Relaxed crystal structures

RbSr2Nb3O10 (P4/mmm), relaxed in PBE:
{"group": "P4/mmm", "cell": {"a": 3.959, "c": 15.446}, "sites": [["Rb", "1a", 0, 0, 0], ["Sr", "2g", 0, 0, 0.3545], ["Nb", "1d", 0.5, 0.5, 0.5], ["Nb", "2h", 0.5, 0.5, 0.2148], ["O", "2e", 0, 0.5, 0.5], ["O", "2h", 0.5, 0.5, 0.1001], ["O", "2h", 0.5, 0.5, 0.3728], ["O", "4i", 0, 0.5, 0.2413]]}

TlBa2NbO6 (Fm-3m), relaxed in PBE:
{"group": "Fm-3m", "cell": {"a": 8.504}, "sites": [["Ba", "8c", 0.25, 0.25, 0.25], ["Tl", "4a", 0, 0, 0], ["Nb", "4b", 0.5, 0.5, 0.5], ["O", "24e", 0.2655, 0, 0]]}

YNb3O6 (P6322), relaxed in PBE:
{"group": "P6_322", "cell": {"a": 5.077, "c": 11.779}, "sites": [["Y", "2c", "1/3", "2/3", 0.25], ["Nb", "2a", 0, 0, 0], ["Nb", "4f", "1/3", "2/3", 0.992], ["O", "12i", 0.3273, -0.0169, 0.1111]]}

KNbO3 (R3m), relaxed in PBE:
{"group": "R3m", "cell": {"a": 5.737, "c": 7.065}, "sites": [["K", "3a", 0, 0, 0], ["Nb", "3a", 0, 0, 0.5134], ["O", "9b", 0.1686, 0.3372, 0.3141]]}
